Relaxed structures: amorphous SiO2/HfO2 with an oxide layer of 75% Pm and 25% Nb

Each slab has the added oxide between SiO2 below and HfO2 above. Learned potentials melted, quenched and relaxed it. DFT then relaxed only its middle, for up to 12 steps.

A slab (Hf24Nb2O110Pm6Si24), relaxed in r2SCAN:
166
Lattice="10.5 0 0 0 10.5 0 0 0 30" pbc="T T F"
O 2.996 5.014 5.303
O 5.246 6.572 5.644
O 5.366 3.873 5.704
Si 4.455 5.193 6.006
O 7.318 8.254 6.239
O 0.257 4.085 6.268
O 7.016 1.911 6.443
Si 1.819 4.564 6.371
O 10.146 8.079 6.593
Si 5.887 7.631 6.729
O 3.101 0.407 6.824
O 2.465 3.141 6.892
Si 5.922 2.995 6.964
O 1.563 6.036 7.034
O 4.772 8.794 6.982
Si 8.675 8.676 7.076
O 8.685 10.321 7.125
O 2.119 8.527 7.41
Si 8.118 1.306 7.477
Si 0.922 7.451 7.473
Si 3.167 1.871 7.572
O 9.255 2.443 7.588
Si 3.418 9.474 7.557
O 4.739 2.2 7.72
Si 10.026 3.853 7.721
O 4.248 5.209 7.664
O 6.521 4.073 8.055
O 9.201 5.213 8.121
O 6.17 6.789 8.102
O 8.483 7.932 8.502
Si 5.619 5.339 8.574
O 7.323 1.287 8.892
O 0.644 3.569 8.875
O 2.486 1.594 9.028
Si 9.276 6.598 9.02
O 0.328 7.123 8.967
O 3.622 9.763 9.16
Si 2.947 0.422 10.07
O 5.621 5.186 10.144
Si 7.414 0.543 10.332
O 8.788 10.175 10.267
Si 1.008 3.678 10.435
O 8.549 6.42 10.451
O 2.553 4.157 10.657
O 6.19 10.025 10.665
O 1.627 10.483 10.918
O 0.164 4.873 11.127
O 4.039 0.829 11.255
O 0.651 2.343 11.295
O 0.062 8.349 11.425
O 7.451 1.61 11.541
O 3.938 8.701 11.602
Si 9.415 9.419 11.564
Si 5.765 5.144 11.745
Si 4.943 9.913 11.7
Si 8.139 6.993 11.905
Si 0.866 0.932 12.057
O 8.614 3.918 12.082
Si 2.868 4.851 12.104
O 4.313 5.531 12.241
O 8.145 8.58 12.23
O 6.105 3.659 12.339
O 6.716 6.333 12.272
O 9.979 0.18 12.47
Si 9.835 4.868 12.516
Si 7.529 2.836 12.59
O 1.938 6.099 12.563
Pm 1.956 8.326 12.616
O 9.204 6.329 12.962
O 2.747 3.785 13.288
O 5.276 10.196 13.28
O 1.777 0.899 13.363
Pm 3.849 1.747 13.621
O 0.036 4.444 13.89
O 7.918 2.421 14.086
O 3.742 7.671 14.398
Pm 2.117 5.642 14.83
O 0.91 7.582 14.751
O 4.914 3.328 14.931
Nb 4.847 8.998 14.992
O 3.678 0.151 15.282
O 6.512 8.466 15.389
Pm 9.467 3.345 15.502
Pm 9.402 7.319 15.557
O 1.683 3.737 15.958
O 7.543 4.432 16.066
Nb 5.847 3.787 16.38
Pm 2.055 10.09 16.723
O 10.067 5.439 16.781
O 4.068 8.759 16.938
O 0.206 1.825 16.995
O 10.113 8.846 17.006
Si 1.585 2.782 17.186
O 4.891 5.192 17.225
O 2.809 1.789 17.482
O 5.79 2.311 17.558
O 1.087 3.55 18.57
Hf 10.072 5.339 18.748
O 8.908 3.431 18.834
O 8.629 6.905 18.771
O 0.638 7.073 18.834
O 0.704 10.418 18.818
O 3.229 10.35 18.846
O 8.664 0.126 18.869
O 3.236 6.94 18.891
Hf 4.42 8.676 18.869
Hf 9.901 8.742 18.94
Hf 4.533 1.579 18.96
Hf 10.044 1.644 19.038
O 3.818 3.537 19.191
Hf 4.596 5.452 19.169
O 5.743 10.189 19.287
O 5.767 7.3 19.484
O 6.343 4.958 20.041
O 6.244 1.969 20.215
Hf 7.353 0.155 20.353
Hf 7.602 3.448 20.399
Hf 2.182 3.514 20.412
O 0.931 5.156 20.448
Hf 7.473 6.812 20.363
Hf 1.911 6.998 20.431
O 0.922 1.806 20.51
Hf 1.98 10.432 20.455
O 0.764 8.749 20.679
O 8.321 8.734 20.725
O 3.441 1.613 20.835
O 3.39 8.73 20.841
O 8.746 1.711 20.875
O 8.739 5.223 20.868
O 3.425 5.306 20.928
O 2.248 3.466 22.53
O 7.499 3.465 22.522
O 2.261 6.976 22.526
O 7.512 6.976 22.517
O 2.247 10.487 22.531
O 7.498 10.488 22.52
O 4.777 3.471 22.726
O 10.029 3.471 22.727
O 4.787 6.975 22.714
O 10.039 6.974 22.717
O 4.776 10.478 22.726
O 10.028 10.478 22.727
Hf 3.66 1.725 23.017
Hf 8.912 1.724 23.01
Hf 3.672 5.224 23.008
Hf 8.925 5.222 23.004
Hf 3.672 8.725 23.01
Hf 8.925 8.725 23.002
Hf 1.004 3.471 24.117
Hf 6.255 3.471 24.11
Hf 1.01 6.973 24.111
Hf 6.262 6.974 24.102
Hf 1.002 10.476 24.118
Hf 6.255 10.476 24.109
O 2.298 1.727 24.499
O 5.107 1.726 24.539
O 7.549 1.726 24.49
O 10.354 1.724 24.54
O 2.306 5.223 24.481
O 5.117 5.229 24.53
O 7.557 5.223 24.472
O 10.365 5.227 24.535
O 2.306 8.727 24.482
O 5.118 8.722 24.532
O 7.557 8.727 24.471
O 10.364 8.721 24.533

A slab (Hf24Nb2O110Pm6Si24), relaxed in r2SCAN:
166
Lattice="10.5 0 0 0 10.5 0 0 0 30" pbc="T T F"
O 10.183 8.895 5.401
O 0.717 1.18 5.624
O 10.373 3.712 5.75
O 9.416 6.224 5.672
O 7.665 4.291 6.021
O 4.187 0.811 6.119
Si 0.645 10.102 6.096
O 5.076 3.48 6.164
Si 9.2 7.764 6.167
O 7.568 8.087 6.22
O 2.51 2.918 6.301
Si 9.216 4.729 6.325
O 2.205 9.547 6.252
Si 0.905 2.618 6.426
O 4.89 8.663 6.574
Si 3.995 2.358 6.693
O 5.842 6.102 6.731
Si 6.223 4.49 6.769
Si 3.746 9.859 6.792
Si 6.169 7.696 7.029
O 10.27 10.38 7.429
O 9.73 7.758 7.701
O 0.59 2.769 8.046
O 9.373 4.705 7.956
O 4.166 2.169 8.313
O 6.368 3.982 8.297
Si 9.988 9.17 8.443
O 3.679 10.112 8.412
O 6.127 0.39 8.594
O 6.428 7.874 8.653
Si 10.389 3.931 8.968
O 3.75 7.443 8.977
Si 4.596 0.791 9.075
O 0.977 9.071 9.063
O 8.571 9.499 9.12
Si 7.492 0.17 9.544
O 8.353 1.518 9.642
Si 5.191 7.299 9.627
Si 6.28 4.444 9.813
O 0.748 5.113 9.822
O 5.348 5.717 10.014
Pm 2.682 8.807 10.292
O 9.976 3.318 10.503
O 5.792 3.111 10.584
O 7.66 4.861 10.553
O 4.313 0.918 10.658
O 5.262 8.211 10.958
O 7.149 10.361 11.129
Si 0.228 4.596 11.296
Si 4.753 2.288 11.447
Pm 9.069 1.306 11.688
O 3.475 3.215 11.69
O 0.807 1.249 11.789
Si 7.972 4.981 12.133
O 9.559 5.363 12.143
O 2.443 7.409 12.125
O 1.303 4.282 12.441
Pm 6.773 8.551 12.54
O 2.584 10.017 12.615
O 7.785 3.4 12.733
O 9.117 9.414 12.775
O 5.476 1.927 12.856
Si 2.621 3.567 13.014
O 7.07 6.029 12.96
Si 1.6 0.771 13.071
O 4.669 7.765 13.604
Nb 2.877 8.315 13.613
Si 6.663 2.673 13.698
O 2.397 2.08 13.766
Si 10.192 9.289 13.945
O 3.43 4.394 14.141
O 0.81 8.094 14.082
O 0.5 0.194 14.154
O 7.431 1.404 14.405
O 5.993 3.691 14.722
O 10.299 3.322 14.767
Pm 5.417 6 14.792
O 6.845 8.08 15.069
O 3.276 9.898 15.069
O 9.413 8.862 15.33
O 2.861 7.443 15.64
Pm 3.988 2.833 15.79
Si 7.272 1.233 16.055
Si 7.954 8.637 16.07
Pm 0.32 7.104 16.194
Si 3.04 8.95 16.326
O 5.685 1.394 16.408
Nb 10.162 3.231 16.462
O 7.721 10.218 16.587
O 8.448 2.182 16.662
O 9.094 4.929 16.814
O 1.127 1.881 16.893
O 4.719 4.792 16.88
O 1.546 9.213 16.995
O 1.129 4.764 17.077
O 8.469 7.543 17.144
O 4.129 9.107 17.519
Hf 1.151 0.317 18.204
Hf 8.415 5.812 18.449
O 3.168 1.048 18.607
O 6.474 6.754 18.553
O 10.416 6.873 18.567
O 9.982 9.581 18.565
O 9.996 1.539 18.747
Hf 5.022 5.384 18.722
Hf 5.028 10.472 18.681
O 6.62 1.395 18.779
O 3.121 6.34 18.8
O 6.755 9.402 18.755
Hf 1.266 5.366 18.941
Hf 8.358 0.187 19.082
O 6.997 4.368 19.154
O 9.82 4.484 19.446
O 4.581 3.683 19.762
O 1.699 3.699 19.944
O 1.631 9.147 19.853
Hf 10.234 8.221 20.119
Hf 3.133 2.3 20.212
Hf 6.479 2.746 20.168
Hf 3.129 7.857 20.204
Hf 6.645 7.996 20.179
O 4.709 9.151 20.183
Hf 10.288 2.741 20.252
O 8.417 6.797 20.456
O 8.467 9.358 20.579
O 1.345 1.332 20.674
O 4.911 1.324 20.682
O 8.367 1.74 20.657
O 4.959 6.622 20.673
O 1.351 6.692 20.716
O 3.144 2.602 22.317
O 6.643 2.599 22.317
O 10.15 2.604 22.318
O 6.647 7.848 22.313
O 3.142 7.851 22.315
O 10.154 7.853 22.316
O 3.145 0.074 22.516
O 6.644 0.071 22.51
O 10.146 0.074 22.515
O 3.14 5.324 22.513
O 6.643 5.321 22.51
O 10.144 5.324 22.51
Hf 1.395 1.189 22.803
Hf 4.893 1.188 22.802
Hf 8.393 1.186 22.802
Hf 1.393 6.441 22.799
Hf 4.891 6.436 22.795
Hf 8.392 6.436 22.797
Hf 6.641 3.85 23.901
Hf 3.14 3.851 23.902
Hf 10.143 3.853 23.902
Hf 3.144 9.1 23.902
Hf 6.644 9.098 23.9
Hf 10.147 9.102 23.904
O 1.394 2.559 24.275
O 4.892 2.554 24.275
O 8.389 2.555 24.273
O 1.39 5.002 24.328
O 4.892 4.996 24.323
O 8.392 4.997 24.324
O 1.394 7.808 24.276
O 4.895 7.803 24.268
O 8.394 7.805 24.269
O 1.396 10.25 24.332
O 4.896 10.245 24.327
O 8.392 10.246 24.327

A slab (Hf24Nb2O110Pm6Si24), relaxed in r2SCAN:
166
Lattice="10.5 0 0 0 10.5 0 0 0 30" pbc="T T F"
O 1.71 0.561 5.422
O 2.025 3.406 5.55
O 2.77 6.049 5.812
O 9.518 6.581 5.802
O 8.828 3.955 5.861
O 4.935 7.755 5.925
O 2.35 8.626 5.93
O 10.242 9.147 5.896
Si 1.447 2 6.143
O 10.325 1.927 6.266
Si 1.227 9.735 6.265
O 7.623 1.511 6.371
Si 3.375 7.465 6.38
Si 2.111 4.739 6.526
O 7.717 8.217 6.476
Si 8.882 2.516 6.638
Si 9.522 5.212 6.644
Si 9.323 7.994 6.584
Si 6.15 8.318 6.896
O 0.576 4.932 7.024
O 5.924 9.937 6.989
Si 6.875 0.625 7.537
O 2.175 1.933 7.6
O 3.033 4.495 7.821
O 1.116 10.161 7.855
O 8.635 5.38 8.012
O 3.365 7.484 8.006
O 9.944 7.774 8.09
O 8.842 2.826 8.235
O 5.944 7.46 8.276
O 8.086 10.448 8.382
O 5.98 1.523 8.529
Si 1.67 0.915 8.753
Si 8.258 4.146 8.987
Si 4.543 7.228 9.095
O 6.67 3.954 9.21
O 2.992 0.165 9.408
Si 3.49 4.426 9.357
Si 5.859 2.647 9.668
O 4.327 3.097 9.71
O 4.368 5.756 9.716
Si 9.962 7.671 9.672
Si 8.139 9.907 9.911
O 1.095 1.835 10.005
O 8.555 8.352 10.111
O 4.258 8.369 10.222
O 0.686 8.601 10.209
O 2.199 4.26 10.281
O 10.249 6.233 10.307
O 8.754 4.269 10.504
O 9.251 0.342 10.642
Si 3.577 9.783 10.595
O 6.713 10.031 10.645
O 6.36 2.051 11.091
Si 1.53 3.024 11.121
Si 9.793 5.122 11.414
O 4.553 0.151 11.547
Si 6.16 0.586 11.786
O 0.378 3.971 11.843
Si 1.048 8.665 11.777
O 2.389 9.599 11.751
Si 9.37 0.241 12.25
O 2.399 2.487 12.365
O 1.189 7.263 12.5
O 10.297 9.408 12.591
O 7.857 0.107 12.817
O 9.25 5.8 12.764
O 10.125 1.536 12.863
O 5.696 0.948 13.385
Pm 3.136 0.561 13.647
O 6.941 3.378 13.844
O 4.143 5.786 13.875
Pm 2.544 4.295 14.326
Hf 0.345 7.541 14.341
O 5.793 8.318 14.349
Si 5.9 2.311 14.359
O 1.806 9.027 14.392
O 4.321 2.723 14.53
Pm 8.216 5.03 14.606
Nb 10.332 1.885 14.745
O 1.668 1.874 15.024
Pm 7.225 10.055 15.014
O 0.948 5.886 15.11
Nb 5.036 6.829 15.082
O 8.896 7.489 15.188
O 9.39 0.493 15.339
O 9.851 3.574 15.361
O 6.288 1.545 15.741
O 6.43 5.811 15.774
O 3.615 10.466 15.909
O 3.698 7.405 16.254
Hf 2.438 8.932 16.309
O 0.323 8.409 16.386
Si 9.244 8.084 16.716
Pm 4.082 2.164 16.829
O 2.907 4.225 16.767
O 8.137 9.226 17.047
Pm 0.41 4.989 17.487
O 9.203 6.947 17.893
O 8.816 4.205 18.128
O 5.487 3.736 18.21
O 2.564 1.182 18.262
O 2.373 8.952 18.294
O 5.44 1.064 18.423
O 8.649 1.229 18.371
O 2.051 6.226 18.439
O 5.479 6.299 18.395
O 5.499 9.08 18.441
Hf 3.778 5.136 18.562
Hf 7.098 4.911 18.716
Hf 7.222 10.351 18.74
Hf 3.857 10.154 18.973
O 0.563 3.362 19.085
Hf 9.198 2.495 19.691
O 3.555 3.499 19.743
Hf 1.936 2.156 19.898
Hf 1.941 7.625 19.921
Hf 5.566 7.631 19.921
O 0.245 8.734 19.865
O 7.529 8.745 19.899
Hf 5.496 2.41 19.969
Hf 9.242 7.56 19.985
O 7.264 3.473 20.088
O 7.297 6.214 20.296
O 7.024 0.93 20.43
O 0.209 1.222 20.427
O 0.235 6.219 20.401
O 3.837 6.221 20.359
O 3.785 8.728 20.36
O 3.815 1.024 20.483
O 9.001 2.183 22.046
O 2.016 7.427 22.047
O 9.006 7.429 22.043
O 2.007 2.179 22.052
O 5.507 2.186 22.058
O 5.522 7.434 22.051
O 2.012 4.9 22.248
O 9.011 4.901 22.244
O 2.014 10.152 22.239
O 5.512 10.156 22.247
O 9.009 10.155 22.236
O 5.511 4.907 22.254
Hf 0.26 0.767 22.525
Hf 3.762 0.771 22.538
Hf 7.26 0.775 22.532
Hf 0.261 6.014 22.529
Hf 3.762 6.019 22.537
Hf 7.264 6.022 22.533
Hf 2.008 3.429 23.64
Hf 5.509 3.436 23.644
Hf 9.008 3.43 23.636
Hf 2.013 8.681 23.63
Hf 5.517 8.684 23.636
Hf 9.012 8.683 23.626
O 0.253 2.134 24.001
O 3.755 2.136 24.014
O 7.26 2.141 24.009
O 0.262 7.386 23.996
O 3.767 7.387 24.006
O 7.272 7.39 24.008
O 0.259 4.577 24.064
O 3.756 4.58 24.068
O 7.261 4.584 24.065
O 0.263 9.828 24.051
O 3.762 9.828 24.06
O 7.265 9.834 24.058

A slab (Hf24Nb2O110Pm6Si24), relaxed in r2SCAN:
166
Lattice="10.5 0 0 0 10.5 0 0 0 30" pbc="T T F"
O 8.546 9.016 5.434
O 9.991 1.163 5.631
O 8.214 6.169 5.663
O 1.482 3.083 6.059
O 9.409 3.753 6.076
Si 7.879 7.685 6.197
Si 9.007 10.452 6.185
O 6.736 4.058 6.26
O 2.165 5.665 6.343
O 7.59 0.715 6.402
Si 10.462 2.546 6.42
O 6.249 7.796 6.353
Si 8.198 4.75 6.506
O 3.49 7.952 6.646
O 4.088 3.887 6.68
Si 2.477 4.132 6.827
O 5.176 10.099 6.868
Si 4.969 8.501 7.09
Si 2.273 7.023 7.241
Si 5.566 3.624 7.308
O 0.841 7.789 7.29
Si 6.334 0.602 7.42
O 9.816 9.944 7.51
O 5.664 2.043 7.621
O 8.616 7.689 7.635
O 10.492 2.224 8.002
Si 10.016 8.405 8.011
O 8.33 4.993 8.123
O 2.137 4.033 8.412
O 5.89 4.426 8.707
O 4.992 8.235 8.679
O 6.987 0.029 8.786
O 2.608 6.528 8.766
O 1.847 1.32 9.365
Si 7.31 4.896 9.387
Si 0.331 1.822 9.481
Si 2.447 5.144 9.575
O 10.331 8.46 9.586
O 3.473 9.954 9.875
O 9.932 0.64 10.087
O 7.81 3.547 10.209
Si 4.517 8.743 10.156
O 4.149 2.065 10.319
Si 3.019 0.904 10.352
O 3.778 4.719 10.405
O 7.357 6.162 10.387
Si 6.996 10.289 10.381
O 0.09 2.951 10.611
O 1.25 5.265 10.639
Si 9.861 9.595 10.641
O 8.275 9.457 10.832
O 5.774 9.395 10.904
O 6.895 1.217 11.065
Si 4.316 3.426 11.198
O 3.884 7.721 11.24
Si 7.245 2.725 11.484
Si 0.215 4.34 11.487
O 9.342 5.12 11.638
O 5.807 3.463 11.757
O 2.436 0.948 11.882
Si 8.12 6.169 11.889
O 0.242 9.64 11.96
O 3.366 3.307 12.544
O 8.766 7.473 12.502
Pm 10.489 1.39 12.914
O 8.086 2.52 12.866
O 0.725 3.812 12.904
O 7.001 5.563 12.886
Si 3.577 7.592 12.851
O 2.063 7.071 13.115
Si 3.085 1.792 13.152
O 4.428 6.255 13.404
O 4.517 1.22 13.609
Pm 10.49 8.133 13.715
O 3.824 8.955 13.691
Si 5.871 5.624 14.048
O 1.929 1.709 14.236
Pm 2.33 5.017 14.185
O 9.958 10.404 14.404
O 5.535 4.145 14.596
Pm 6.572 2.165 14.696
O 0.271 5.853 14.857
O 6.323 6.628 15.2
Nb 4.164 10.32 15.156
O 5.949 10.177 15.291
O 0.353 8.221 16.091
O 3.931 1.413 16.223
O 2.514 5.883 16.308
O 7.921 1.775 16.497
O 3.681 9.131 16.52
Nb 0.485 6.392 16.608
Pm 6.06 8.151 16.628
Pm 9.996 10.366 16.584
O 8.201 9.061 17.028
O 9.233 6.079 17.299
Hf 3.229 2.01 18.024
O 1.015 4.912 17.979
O 1.369 2.464 18.07
O 3.965 3.867 18.163
O 4.306 7.236 18.215
O 1.263 10.166 18.217
O 6.673 3.778 18.421
Hf 2.985 5.594 18.36
O 1.554 7.32 18.427
Hf 7.724 1.956 18.452
O 6.54 0.151 18.586
O 7.023 7.23 18.628
Hf 2.969 8.903 18.569
O 3.814 0.19 18.666
Hf 8.157 5.258 18.801
O 9.198 0.519 18.924
O 9.168 3.368 18.864
Hf 8.035 9.188 18.979
Hf 0.534 3.692 19.524
O 9.757 8.662 19.84
Hf 0.435 0.044 19.966
O 4.269 2.097 19.959
Hf 5.389 3.754 20.024
O 9.712 5.579 19.998
O 4.393 5.503 20.055
Hf 0.491 7.083 20.146
Hf 5.519 7.172 20.062
O 4.379 8.853 20.125
Hf 5.241 0.264 20.157
O 1.779 5.367 20.34
O 6.771 1.959 20.421
O 1.122 1.878 20.481
O 6.9 5.411 20.463
O 1.73 8.934 20.455
O 6.804 8.944 20.544
O 3.389 0.16 22.07
O 8.641 0.162 22.078
O 3.388 3.664 22.071
O 8.638 3.665 22.078
O 3.39 7.162 22.07
O 8.64 7.161 22.077
O 0.861 0.167 22.269
O 6.113 0.169 22.269
O 0.86 3.666 22.266
O 6.112 3.668 22.27
O 0.862 7.166 22.268
O 6.114 7.168 22.271
Hf 1.975 1.918 22.554
Hf 7.227 1.918 22.561
Hf 1.976 5.416 22.554
Hf 7.228 5.417 22.563
Hf 1.977 8.916 22.555
Hf 7.229 8.918 22.562
Hf 4.64 0.166 23.655
Hf 9.893 0.166 23.661
Hf 4.641 3.666 23.655
Hf 9.893 3.666 23.66
Hf 4.641 7.166 23.656
Hf 9.893 7.166 23.66
O 3.346 1.915 24.025
O 8.597 1.918 24.034
O 3.348 5.418 24.026
O 8.598 5.418 24.037
O 3.347 8.914 24.027
O 8.599 8.914 24.035
O 0.539 1.917 24.082
O 5.787 1.917 24.083
O 0.54 5.415 24.081
O 5.787 5.416 24.083
O 0.539 8.918 24.081
O 5.787 8.919 24.082

A slab (Hf24Nb2O110Pm6Si24), relaxed in r2SCAN:
166
Lattice="10.5 0 0 0 10.5 0 0 0 29" pbc="T T F"
O 1.194 2.421 5.027
O 9.444 0.815 5.387
O 1.853 4.984 5.41
O 3.773 2.955 5.453
O 1.628 7.661 5.505
Si 2.246 3.444 5.745
O 3.962 6.274 5.731
O 5.391 8.342 5.661
O 7.312 9.922 5.686
O 5.031 0.62 5.801
Si 0.433 1.247 5.849
O 1.341 10.381 5.806
O 9.752 8.802 5.976
Si 2.404 6.354 6.1
O 6.418 5.698 6.232
Si 0.856 8.887 6.244
Si 8.786 10.09 6.239
Si 5.823 9.786 6.275
Si 4.861 2.137 6.36
O 6.269 3.005 6.372
Si 5.295 6.881 6.375
Si 6.443 4.4 7.224
O 2.088 3.343 7.344
O 0.125 1.775 7.353
O 2.34 6.485 7.729
O 1.108 8.76 7.841
O 4.353 1.982 7.911
O 5.719 9.681 7.904
O 8.699 10.322 7.854
O 5.27 7.155 7.977
O 5.158 4.375 8.22
Si 0.986 2.712 8.333
O 7.704 4.504 8.255
Si 1.553 7.498 8.743
Si 5.941 8.342 8.832
O 0.121 3.906 8.98
Si 4.598 3.111 9.064
O 0.234 6.665 9.142
O 7.542 8.377 9.303
Si 8.31 9.903 9.325
O 1.566 1.704 9.515
O 7.115 0.305 9.88
Si 7.799 4.347 9.883
Si 0.014 5.258 9.898
O 5.621 2.36 10.037
O 2.512 7.867 9.956
O 3.5 3.681 10.127
O 8.121 2.796 10.246
O 5.13 8.377 10.243
O 9.597 10.203 10.197
O 8.967 5.347 10.385
O 3.337 10.303 10.431
Si 6.964 1.715 10.611
O 6.524 4.952 10.694
Si 2.123 0.849 10.79
Si 3.603 8.724 10.799
O 0.97 5.252 11.157
Si 3.522 3.347 11.746
O 1.137 10.406 11.68
Si 9.992 10.021 11.825
O 2.791 1.903 11.862
Pm 7.522 7.477 11.864
O 9.57 8.464 12.005
O 6.893 1.432 12.179
Si 6.207 4.604 12.326
O 4.989 3.495 12.403
O 3.496 8.356 12.359
O 2.734 4.429 12.679
Si 1.101 4.789 12.718
O 5.654 6.037 12.823
O 9.403 0.587 12.858
O 7.521 4.008 12.944
O 6.614 9.315 12.912
O 0.147 3.609 13.084
Si 6.309 0.368 13.261
O 4.796 0.803 13.591
O 1.135 6.088 13.702
Pm 3.656 6.521 13.903
O 8.259 6.949 13.852
Pm 8.92 2.539 14.039
Pm 2.959 10.113 14.022
O 7.047 0.675 14.688
Hf 9.916 6.682 14.79
O 1.383 0.759 14.932
O 10.28 8.678 14.925
Pm 7.425 8.786 15.175
O 5.388 7.852 15.332
O 2.713 8.076 15.296
Pm 5.507 2.214 15.643
O 9.745 4.847 15.676
O 7.341 3.525 15.751
O 3.693 4.492 15.925
Hf 0.218 10.207 16.016
O 9.214 0.999 16.169
O 4.005 10.456 16.243
O 8.754 7.267 16.399
Hf 4.072 8.316 16.703
Hf 8.456 4.462 17.073
O 4.226 2.429 17.537
O 6.677 1.893 17.638
Nb 3.029 4.228 17.579
O 1.538 9.928 17.582
O 6.998 9.416 17.689
O 1.791 2.67 17.768
O 1.792 5.708 17.783
O 7.131 5.918 17.839
O 9.501 9.46 17.802
O 4.459 6.731 17.919
Hf 3.183 0.691 18.031
Hf 8.379 0.864 17.995
O 9.282 2.898 18.187
Hf 8.366 7.655 18.268
O 9.624 5.724 18.477
O 4.049 9.306 18.527
O 4.329 4.327 19.063
Hf 5.641 2.567 19.222
Hf 5.711 5.92 19.213
Hf 0.457 2.481 19.297
Nb 0.706 6.171 19.333
Hf 0.444 9.548 19.3
Hf 5.792 9.705 19.353
O 9.802 0.781 19.481
O 4.534 0.91 19.57
O 9.832 7.806 19.648
O 1.786 0.813 19.745
O 1.751 7.775 19.743
O 6.761 7.778 19.746
O 7.076 0.774 19.806
O 6.82 4.186 19.789
O 1.338 4.325 19.848
O 0.519 2.54 21.434
O 5.769 2.539 21.435
O 0.517 6.042 21.433
O 5.768 6.042 21.434
O 0.518 9.543 21.432
O 5.767 9.54 21.433
O 3.047 2.533 21.63
O 8.296 2.535 21.631
O 3.046 6.032 21.629
O 8.297 6.032 21.632
O 3.046 9.533 21.629
O 8.296 9.533 21.629
Hf 1.933 0.783 21.918
Hf 7.183 0.783 21.917
Hf 1.934 4.283 21.918
Hf 7.184 4.285 21.919
Hf 1.934 7.783 21.916
Hf 7.184 7.783 21.918
Hf 4.519 2.532 23.02
Hf 9.77 2.534 23.019
Hf 4.519 6.033 23.019
Hf 9.77 6.033 23.018
Hf 4.519 9.532 23.018
Hf 9.769 9.533 23.018
O 0.565 0.788 23.391
O 3.374 0.782 23.444
O 5.815 0.785 23.39
O 8.624 0.783 23.442
O 0.565 4.289 23.388
O 3.373 4.282 23.444
O 5.814 4.287 23.391
O 8.624 4.283 23.446
O 0.565 7.788 23.389
O 3.374 7.782 23.442
O 5.814 7.788 23.391
O 8.625 7.783 23.443
